Relaxed structures: Im-3m Li(110) on I41/amd Mo2N(101)

9 cells of Li(110) on 4 of Mo2N(101), with [1-12] along [010]; the film is strained by +0.0% and −0.4% in the plane and +0.1% along its normal. The learned potential PET-MAD placed the film on the substrate, for up to three pairs of terminations. DFT then relaxed up to 6 Å on each side of the interface, with the rest of the substrate held and the rest of the film rigid, and the same atoms of each slab alone.

The interface (Li45Mo64N32), relaxed in r2SCAN+rVV10:
141
Lattice="-8.5105 0 0 0 -8.9848 0 0 0 38.4" pbc="T T F"
N -4.255 -8.903 6.614
N 0 -8.903 6.614
N -6.383 -4.41 6.614
N -2.128 -4.41 6.614
Mo -6.382 -8.66 6.818
Mo -2.127 -8.66 6.818
Mo -4.255 -4.168 6.818
Mo 0.001 -4.168 6.818
Mo -6.379 -6.122 7.631
Mo -2.124 -6.122 7.631
Mo -8.507 -1.629 7.631
Mo -4.252 -1.629 7.631
Mo -8.505 -7.665 8.384
Mo -4.25 -7.665 8.384
Mo -6.377 -3.173 8.384
Mo -2.122 -3.173 8.384
Mo -8.507 -4.925 9.251
Mo -4.252 -4.925 9.251
Mo -6.379 -0.432 9.251
Mo -2.124 -0.432 9.251
N -6.386 -5.057 9.401
N -2.131 -5.057 9.401
N -4.258 -0.565 9.401
N -0.003 -0.565 9.401
N -4.258 -6.744 10.33
N -0.003 -6.744 10.33
N -6.386 -2.251 10.33
N -2.131 -2.251 10.33
Mo -6.381 -6.86 10.481
Mo -2.126 -6.86 10.481
Mo -8.509 -2.368 10.481
Mo -4.254 -2.368 10.481
Mo -8.507 -8.589 11.319
Mo -4.252 -8.589 11.319
Mo -6.379 -4.097 11.319
Mo -2.124 -4.097 11.319
Mo -4.255 -5.675 12.15
Mo 0 -5.675 12.15
Mo -6.383 -1.183 12.15
Mo -2.128 -1.183 12.15
N -4.255 -7.515 13.14
N 0 -7.515 13.14
Mo -6.383 -7.417 13.087
Mo -2.128 -7.417 13.087
N -6.383 -3.023 13.14
N -2.128 -3.023 13.14
Mo -4.255 -2.925 13.087
Mo 0 -2.925 13.087
Mo -6.383 -4.863 14.13
Mo -2.128 -4.863 14.13
N -4.255 -4.765 14.077
N 0 -4.765 14.077
Mo -4.255 -0.371 14.13
Mo 0 -0.371 14.13
N -6.383 -0.273 14.077
N -2.128 -0.273 14.077
Mo -4.255 -6.606 15.066
Mo 0 -6.606 15.066
Mo -6.383 -2.113 15.066
Mo -2.128 -2.113 15.066
Mo -6.382 -8.177 15.882
Mo -2.128 -8.176 15.88
Mo -8.509 -3.701 15.887
Mo -4.257 -3.697 15.884
Mo -6.382 -5.47 16.8
Mo -2.128 -5.473 16.802
Mo -4.256 -0.976 16.792
Mo 0.001 -0.973 16.791
N -4.254 -5.521 16.895
N 0 -5.526 16.896
N -6.383 -1.013 16.892
N -2.127 -1.01 16.89
N -6.383 -7.303 17.845
N -8.509 -2.796 17.833
N -4.256 -2.803 17.836
N -2.127 -7.302 17.852
Mo -6.381 -2.852 17.93
Mo -2.128 -2.847 17.926
Mo -4.253 -7.351 17.956
Mo -0.002 -7.354 17.96
Mo -8.508 -4.595 18.841
Mo -4.258 -4.604 18.846
Mo -6.383 -0.116 18.868
Mo -2.128 -0.125 18.863
Mo -6.383 -6.15 19.594
Mo -2.127 -6.159 19.609
Mo -8.504 -1.652 19.59
Mo -4.263 -1.65 19.588
Mo -2.13 -3.592 20.437
Mo -4.25 -8.114 20.486
Mo -0.007 -8.124 20.48
Mo -6.381 -3.612 20.461
N -8.509 -3.448 20.636
N -4.259 -3.448 20.635
N -2.127 -7.967 20.665
N -6.385 -7.945 20.655
Li -8.455 -5.205 21.535
Li -4.28 -5.224 21.532
Li -2.129 -0.767 21.561
Li -6.383 -0.681 21.616
Li -6.401 -6.974 22.295
Li -2.091 -7.019 22.311
Li -8.447 -2.453 22.279
Li -4.32 -2.468 22.279
Li -2.062 -4.329 23.04
Li -6.271 -4.399 23.788
Li -3.874 -8.634 23.854
Li -0.486 -0.247 24.188
Li -0.444 -6.319 24.602
Li -6.22 -1.589 24.59
Li -3.668 -5.717 24.689
Li -3.111 -2.4 24.774
Li -6.282 -7.455 24.924
Li -0.331 -3.378 24.939
Li -7.597 -8.429 27.037
Li -1.923 -7.431 27.037
Li -4.76 -6.433 27.037
Li -7.597 -5.434 27.037
Li -1.923 -4.436 27.037
Li -4.76 -3.438 27.037
Li -7.597 -2.439 27.037
Li -1.923 -1.441 27.037
Li -4.76 -0.443 27.037
Li -3.335 -8.435 29.454
Li -6.172 -7.437 29.454
Li -0.498 -6.438 29.454
Li -3.335 -5.44 29.454
Li -6.172 -4.442 29.454
Li -0.498 -3.443 29.454
Li -3.335 -2.445 29.454
Li -6.172 -1.447 29.454
Li -0.498 -0.448 29.454
Li -7.596 -8.429 31.817
Li -1.923 -7.43 31.817
Li -4.759 -6.432 31.817
Li -7.596 -5.434 31.817
Li -1.923 -4.436 31.817
Li -4.759 -3.437 31.817
Li -7.596 -2.439 31.817
Li -1.923 -1.441 31.817
Li -4.759 -0.442 31.817

The strained slab of Im-3m Li(110) alone (Li45), relaxed in r2SCAN+rVV10:
45
Lattice="-8.5105 0 0 0 -8.9848 0 0 0 23.04" pbc="T T F"
Li -7.565 -8.416 6.742
Li -1.891 -7.417 6.742
Li -4.728 -6.419 6.742
Li -7.565 -5.421 6.742
Li -1.891 -4.423 6.742
Li -4.728 -3.424 6.742
Li -7.565 -2.426 6.742
Li -1.891 -1.427 6.742
Li -4.728 -0.429 6.742
Li -3.304 -8.42 9.104
Li -6.141 -7.422 9.104
Li -0.468 -6.423 9.104
Li -3.304 -5.425 9.104
Li -6.141 -4.427 9.104
Li -0.468 -3.428 9.104
Li -3.304 -2.43 9.104
Li -6.141 -1.432 9.104
Li -0.468 -0.433 9.104
Li -7.564 -8.418 11.517
Li -1.891 -7.419 11.517
Li -4.727 -6.421 11.517
Li -7.564 -5.423 11.517
Li -1.891 -4.424 11.517
Li -4.727 -3.426 11.517
Li -7.564 -2.428 11.517
Li -1.891 -1.429 11.517
Li -4.727 -0.431 11.517
Li -3.302 -8.423 13.934
Li -6.139 -7.425 13.934
Li -0.466 -6.427 13.934
Li -3.302 -5.428 13.934
Li -6.139 -4.43 13.934
Li -0.466 -3.432 13.934
Li -3.302 -2.433 13.934
Li -6.139 -1.435 13.934
Li -0.466 -0.437 13.934
Li -7.564 -8.417 16.298
Li -1.89 -7.419 16.298
Li -4.727 -6.42 16.298
Li -7.564 -5.422 16.298
Li -1.89 -4.424 16.298
Li -4.727 -3.426 16.298
Li -7.564 -2.427 16.298
Li -1.89 -1.429 16.298
Li -4.727 -0.431 16.298

The interface (Li45Mo64N32), relaxed in r2SCAN+rVV10:
141
Lattice="-8.5105 0 0 0 -8.9848 0 0 0 38.4" pbc="T T F"
N -6.391 -7.012 6.647
N -2.135 -7.012 6.647
N -4.263 -2.519 6.647
N -0.008 -2.519 6.647
Mo -4.26 -7.013 6.872
Mo -0.005 -7.013 6.872
Mo -6.388 -2.521 6.872
Mo -2.133 -2.521 6.872
N -4.262 -8.851 7.522
N -0.007 -8.851 7.522
N -6.389 -4.358 7.522
N -2.134 -4.358 7.522
Mo -6.386 -8.771 7.689
Mo -2.131 -8.771 7.689
Mo -4.259 -4.278 7.689
Mo -0.004 -4.278 7.689
Mo -6.38 -6.101 8.522
Mo -2.125 -6.101 8.522
Mo -8.508 -1.609 8.522
Mo -4.253 -1.609 8.522
Mo -4.256 -7.703 9.398
Mo -0.001 -7.703 9.398
Mo -6.384 -3.211 9.398
Mo -2.129 -3.211 9.398
Mo -4.256 -4.884 10.327
Mo 0 -4.884 10.327
Mo -6.383 -0.392 10.327
Mo -2.128 -0.392 10.327
N -6.389 -5.039 10.42
N -2.134 -5.039 10.42
N -4.261 -0.547 10.42
N -0.006 -0.547 10.42
N -4.259 -6.771 11.301
N -0.004 -6.771 11.301
N -6.387 -2.279 11.301
N -2.132 -2.279 11.301
Mo -6.383 -6.878 11.383
Mo -2.128 -6.878 11.383
Mo -4.255 -2.386 11.383
Mo 0 -2.386 11.383
Mo -4.255 -8.621 12.321
Mo 0 -8.621 12.321
Mo -6.383 -4.128 12.321
Mo -2.128 -4.128 12.321
Mo -4.255 -5.675 13.152
Mo 0 -5.675 13.152
Mo -6.383 -1.183 13.152
Mo -2.128 -1.183 13.152
N -4.255 -7.515 14.142
N 0 -7.515 14.142
Mo -6.383 -7.417 14.089
Mo -2.128 -7.417 14.089
N -6.383 -3.023 14.142
N -2.128 -3.023 14.142
Mo -4.255 -2.925 14.089
Mo 0 -2.925 14.089
Mo -6.383 -4.863 15.131
Mo -2.128 -4.863 15.131
N -4.255 -4.765 15.079
N 0 -4.765 15.079
Mo -4.255 -0.371 15.131
Mo 0 -0.371 15.131
N -6.383 -0.273 15.079
N -2.128 -0.273 15.079
Mo -6.379 -2.124 16.048
Mo -2.131 -2.124 16.049
Mo -8.51 -6.613 16.055
Mo -4.255 -6.613 16.054
Mo -6.385 -8.17 16.869
Mo -2.125 -8.174 16.873
Mo -4.253 -3.69 16.875
Mo -0.002 -3.689 16.875
Mo -6.383 -5.491 17.778
Mo -2.125 -5.494 17.776
Mo -4.257 -1.017 17.774
Mo 0.001 -1.023 17.772
N -8.509 -5.465 17.928
N -4.254 -5.463 17.922
N -6.382 -0.963 17.903
N -2.13 -0.971 17.906
Mo -6.38 -2.861 18.734
Mo -2.127 -2.867 18.747
Mo -4.253 -7.362 18.75
Mo -0.001 -7.368 18.759
N -6.381 -7.27 18.898
N -2.125 -7.269 18.902
N -8.508 -2.81 18.903
N -4.253 -2.792 18.915
Mo -6.374 -0.175 19.829
Mo -2.144 -0.178 19.828
Mo -8.507 -4.69 19.865
Mo -4.256 -4.69 19.851
Mo -6.387 -6.066 20.539
Mo -2.117 -6.052 20.536
Mo -4.248 -1.536 20.526
Mo -0.006 -1.515 20.479
Li -6.306 -3.262 21.545
Li -0.008 -7.824 21.608
Li -4.205 -7.74 21.578
Li -2.143 -3.337 21.607
Li -4.378 -5.085 22.504
Li -8.381 -4.944 22.527
Li -2.203 -0.517 22.504
Li -6.237 -0.305 22.484
Li -8.264 -2.103 23.14
Li -1.746 -6.399 23.809
Li -4.198 -2.279 23.795
Li -6.69 -6.951 24.191
Li -3.975 -8.328 24.694
Li -6.733 -4.091 24.786
Li -1.48 -3.241 24.808
Li -0.773 -0.025 24.838
Li -3.95 -5.173 25.093
Li -6.573 -1.173 25.102
Li -8.164 -8.119 27.124
Li -2.49 -7.12 27.124
Li -5.327 -6.122 27.124
Li -8.164 -5.124 27.124
Li -2.49 -4.125 27.124
Li -5.327 -3.127 27.124
Li -8.164 -2.129 27.124
Li -2.49 -1.131 27.124
Li -5.327 -0.132 27.124
Li -3.902 -8.124 29.541
Li -6.739 -7.126 29.541
Li -1.065 -6.128 29.541
Li -3.902 -5.13 29.541
Li -6.739 -4.131 29.541
Li -1.065 -3.133 29.541
Li -3.902 -2.135 29.541
Li -6.739 -1.136 29.541
Li -1.065 -0.138 29.541
Li -8.164 -8.118 31.905
Li -2.49 -7.12 31.905
Li -5.327 -6.122 31.905
Li -8.164 -5.123 31.905
Li -2.49 -4.125 31.905
Li -5.327 -3.127 31.905
Li -8.164 -2.128 31.905
Li -2.49 -1.13 31.905
Li -5.327 -0.132 31.905

The interface (Li45Mo64N32), relaxed in r2SCAN+rVV10:
141
Lattice="-8.5105 0 0 0 -8.9848 0 0 0 38.4" pbc="T T F"
Mo -6.387 -8.889 6.712
Mo -2.132 -8.889 6.712
Mo -4.259 -4.396 6.712
Mo -0.004 -4.396 6.712
Mo -6.378 -5.38 7.693
Mo -2.123 -5.38 7.693
Mo -8.506 -0.887 7.693
Mo -4.251 -0.887 7.693
N -6.378 -7.362 7.92
N -2.123 -7.362 7.92
N -8.506 -2.869 7.92
N -4.25 -2.869 7.92
Mo -8.506 -6.959 8.369
Mo -4.251 -6.959 8.369
Mo -6.378 -2.466 8.369
Mo -2.123 -2.466 8.369
Mo -6.384 -8.853 9.417
Mo -2.129 -8.853 9.417
N -4.261 -8.812 9.366
N -0.006 -8.812 9.366
Mo -4.257 -4.361 9.417
Mo -0.002 -4.361 9.417
N -6.389 -4.32 9.366
N -2.133 -4.32 9.366
Mo -6.382 -6.134 10.364
Mo -2.127 -6.134 10.364
Mo -4.255 -1.642 10.364
Mo 0.001 -1.642 10.364
Mo -8.509 -7.646 11.118
Mo -4.254 -7.646 11.118
Mo -6.382 -3.154 11.118
Mo -2.127 -3.154 11.118
N -6.383 -5.038 12.125
N -2.128 -5.038 12.125
Mo -4.255 -4.94 12.072
Mo 0 -4.94 12.072
N -4.255 -0.546 12.125
N 0 -0.546 12.125
Mo -6.383 -0.448 12.072
Mo -2.128 -0.448 12.072
Mo -6.383 -6.878 13.114
Mo -2.128 -6.878 13.114
N -4.255 -6.781 13.062
N 0 -6.781 13.062
Mo -4.255 -2.386 13.114
Mo 0 -2.386 13.114
N -6.383 -2.288 13.062
N -2.128 -2.288 13.062
Mo -4.255 -8.621 14.051
Mo 0 -8.621 14.051
Mo -6.383 -4.128 14.051
Mo -2.128 -4.128 14.051
Mo -4.255 -5.675 14.883
Mo 0 -5.675 14.883
Mo -6.383 -1.183 14.883
Mo -2.128 -1.183 14.883
Mo -6.381 -7.369 15.797
Mo -2.126 -7.368 15.798
N -2.129 -3.051 15.85
Mo -4.256 -2.882 15.803
Mo 0 -2.882 15.804
N -8.507 -7.539 15.852
N -4.253 -7.538 15.853
N -6.385 -3.05 15.851
Mo -6.381 -4.883 16.849
Mo -2.124 -4.884 16.848
N -8.508 -4.717 16.794
N -4.251 -4.719 16.794
Mo -8.509 -0.384 16.848
Mo -4.256 -0.384 16.849
N -6.384 -0.213 16.789
N -2.129 -0.21 16.793
Mo -4.253 -6.545 17.777
Mo 0 -6.544 17.776
Mo -6.382 -2.044 17.759
Mo -2.127 -2.045 17.754
Mo -6.38 -8.117 18.628
Mo -2.13 -8.112 18.623
Mo -8.507 -3.627 18.622
Mo -4.258 -3.632 18.62
Mo -6.382 -5.454 19.506
Mo -2.126 -5.465 19.519
Mo -4.255 -0.957 19.5
Mo 0 -0.952 19.499
N -8.506 -5.417 19.566
N -4.255 -5.42 19.571
N -6.382 -0.916 19.568
N -2.127 -0.912 19.562
Mo -4.239 -7.308 20.418
Mo -0.013 -7.312 20.409
Mo -6.376 -2.805 20.39
Mo -2.131 -2.809 20.365
N -6.386 -7.274 20.563
N -2.124 -7.293 20.588
N -8.506 -2.771 20.553
N -4.258 -2.781 20.555
Li -8.454 -4.526 21.411
Li -4.278 -4.546 21.424
Li -2.125 -0.083 21.444
Li -6.376 -0.025 21.451
Li -8.434 -1.782 22.227
Li -4.317 -1.811 22.23
Li -6.421 -6.357 22.258
Li -2.071 -6.325 22.256
Li -2.043 -3.547 23.006
Li -3.919 -7.872 23.704
Li -6.273 -3.665 23.733
Li -0.424 -8.444 24.076
Li -0.394 -5.545 24.512
Li -6.206 -0.833 24.485
Li -3.629 -4.979 24.618
Li -3.083 -1.579 24.707
Li -6.23 -6.667 24.913
Li -0.321 -2.582 24.914
Li -4.755 -8.596 26.971
Li -7.592 -7.598 26.971
Li -1.918 -6.6 26.971
Li -4.755 -5.601 26.971
Li -7.592 -4.603 26.971
Li -1.918 -3.605 26.971
Li -4.755 -2.607 26.971
Li -7.592 -1.608 26.971
Li -1.918 -0.61 26.971
Li -0.493 -8.602 29.388
Li -3.33 -7.604 29.388
Li -6.167 -6.606 29.388
Li -0.493 -5.607 29.388
Li -3.33 -4.609 29.388
Li -6.167 -3.611 29.388
Li -0.493 -2.612 29.388
Li -3.33 -1.614 29.388
Li -6.167 -0.616 29.388
Li -4.754 -8.596 31.752
Li -7.591 -7.598 31.752
Li -1.918 -6.599 31.752
Li -4.754 -5.601 31.752
Li -7.591 -4.603 31.752
Li -1.918 -3.604 31.752
Li -4.754 -2.606 31.752
Li -7.591 -1.608 31.752
Li -1.918 -0.61 31.752
